Relaxed structures from a DFT study of these cases:
- solid Ti(C18H24N2)(NMe2)2 (C18H24N2 has SMILES CC1(C)CC(C)(C)CC(c2ccc[n-]2)(c2ccc[n-]2)C1); molecular crystal, 4 formula units per primitive cell
- gaseous Ti(C18H24N2)(NMe2)2 (C18H24N2 has SMILES CC1(C)CC(C)(C)CC(c2ccc[n-]2)(c2ccc[n-]2)C1); 4 formula units per primitive cell

They can include metastable forms, forms that only their symmetry keeps from distorting, and reference structures, such as a clean host or a free molecule. Many lattices were held, and may come from another functional.

The crystal (TiC22H36N4), relaxed in rev-vdW-DF2 with the lattice free:
{"group": "P2_1/c", "cell": {"a": 21.162, "b": 8.548, "c": 12.099, "beta": 97.83}, "sites": [["C", "4e", 0.0266, 0.2209, 0.3554], ["C", "4e", 0.0669, 0.542, 0.8919], ["C", "4e", 0.0866, 0.094, 0.0869], ["C", "4e", 0.1251, 0.0041, 0.6833], ["C", "4e", 0.1482, 0.6168, 0.2533], ["C", "4e", 0.1782, 0.5451, 0.546], ["C", "4e", 0.2122, 0.646, 0.2337], ["C", "4e", 0.2167, 0.1632, 0.3336], ["C", "4e", 0.225, 0.5414, 0.1518], ["C", "4e", 0.2415, 0.1977, 0.8849], ["C", "4e", 0.2654, 0.0945, 0.5002], ["C", "4e", 0.273, 0.242, 0.9916], ["C", "4e", 0.2851, 0.5135, 0.0984], ["C", "4e", 0.309, 0.6735, 0.0603], ["C", "4e", 0.3372, 0.0598, 0.686], ["C", "4e", 0.3762, 0.6773, 0.0251], ["C", "4e", 0.3775, 0.605, 0.9088], ["C", "4e", 0.3954, 0.6497, 0.5182], ["C", "4e", 0.4067, 0.063, 0.6592], ["C", "4e", 0.4202, 0.1953, 0.5792], ["C", "4e", 0.4238, 0.5999, 0.1171], ["C", "4e", 0.4503, 0.0944, 0.7696], ["H", "4e", 0.0144, 0.1911, 0.2657], ["H", "4e", 0.0175, 0.7033, 0.1061], ["H", "4e", 0.0255, 0.5796, 0.9328], ["H", "4e", 0.0398, 0.1545, 0.8613], ["H", "4e", 0.0545, 0.0011, 0.0471], ["H", "4e", 0.0564, 0.5728, 0.8022], ["H", "4e", 0.0601, 0.2052, 0.0801], ["H", "4e", 0.0783, 0.0591, 0.6728], ["H", "4e", 0.0979, 0.0645, 0.1765], ["H", "4e", 0.1088, 0.6101, 0.9286], ["H", "4e", 0.1225, 0.6778, 0.3123], ["H", "4e", 0.1463, 0.6427, 0.514], ["H", "4e", 0.1902, 0.1502, 0.2504], ["H", "4e", 0.1945, 0.5722, 0.6348], ["H", "4e", 0.2195, 0.5461, 0.5004], ["H", "4e", 0.2365, 0.0808, 0.8489], ["H", "4e", 0.2439, 0.7348, 0.2754], ["H", "4e", 0.2737, 0.7189, 0.9922], ["H", "4e", 0.2966, 0.1639, 0.0551], ["H", "4e", 0.3089, 0.7457, 0.6317], ["H", "4e", 0.3225, 0.1783, 0.7089], ["H", "4e", 0.3373, 0.5117, 0.2622], ["H", "4e", 0.3481, 0.6759, 0.845], ["H", "4e", 0.3587, 0.0149, 0.4012], ["H", "4e", 0.3622, 0.5868, 0.4551], ["H", "4e", 0.3912, 0.1901, 0.497], ["H", "4e", 0.3948, 0.5908, 0.5993], ["H", "4e", 0.4118, 0.1897, 0.1162], ["H", "4e", 0.4266, 0.603, 0.8879], ["H", "4e", 0.4281, 0.6795, 0.1901], ["H", "4e", 0.4393, 0.2087, 0.8051], ["H", "4e", 0.4439, 0.6378, 0.4955], ["H", "4e", 0.4449, 0.0033, 0.832], ["H", "4e", 0.4708, 0.1915, 0.5662], ["H", "4e", 0.4718, 0.5957, 0.0903], ["H", "4e", 0.4992, 0.5966, 0.744], ["N", "4e", 0.0787, 0.1246, 0.4079], ["N", "4e", 0.1446, 0.1033, 0.034], ["N", "4e", 0.1716, 0.0511, 0.6202], ["N", "4e", 0.2291, 0.0377, 0.4046], ["Ti", "4e", 0.1601, 0.1902, 0.4826]]}

A free molecule (22 C, 36 H, 4 N and 1 Ti atoms), relaxed in rev-vdW-DF2:
63
pbc="F F F"
H -2.504 0.979 -4.241
H -3.395 0.363 -1.743
H 0.204 0.938 -4.117
H 1.923 -1.953 -4.231
H 1.214 -2.184 -2.607
H 2.87 -2.773 -2.953
H 3.814 -0.302 -4.479
H 4.697 -1.134 -3.173
H 4.33 0.608 -3.024
H 3.399 3.024 -2.991
H 1.709 3.475 -2.587
H 2.058 1.912 -3.369
H 4.106 3.339 -0.692
H 3.244 2.511 0.633
H 2.453 3.843 -0.257
H -4.052 -2.805 1.37
H -2.686 -3.948 1.267
H -3.312 -3.45 2.86
H -0.451 -3.331 1.991
H -1.014 -2.72 3.571
H 0.001 -1.708 2.52
H -3.426 1.479 4.075
H -4.052 1.636 2.412
H -2.725 2.689 2.97
H -1.202 0.536 4.523
H -0.51 1.792 3.47
H -0.067 0.088 3.235
H -2.863 -1.35 -0.073
H -1.353 -2.269 -0.163
H -1.193 1.894 1.008
H -2.738 1.185 0.568
H -3.794 -0.66 2.225
H -2.888 -1.046 3.694
H 3.104 -2.009 0.057
H 3.518 0.388 1.311
H 1.066 1.566 1.489
C -1.893 0.776 -3.365
C -2.357 0.453 -2.055
C -0.513 0.766 -3.319
C -1.236 0.258 -1.266
N -0.093 0.457 -2.034
N 2.678 -0.666 -2.729
N 2.583 2.01 -1.311
N 1.046 -1.408 -0.022
C 2.145 -1.956 -3.145
C 3.936 -0.354 -3.378
C 2.428 2.634 -2.625
C 3.118 2.961 -0.359
C -3.098 -3.099 1.837
C -0.817 -2.438 2.523
C -3.139 1.668 3.027
C -0.896 0.758 3.487
C -1.874 -1.479 0.401
C -1.781 0.959 1.07
C -2.769 -0.764 2.631
C -1.115 -0.139 0.197
C -2.105 -1.923 1.858
C -2.108 0.63 2.546
C 2.368 -1.25 0.315
C 2.57 -0.015 0.962
C 1.286 0.591 1.063
C 0.37 -0.301 0.469
Ti 1.782 0.271 -1.324
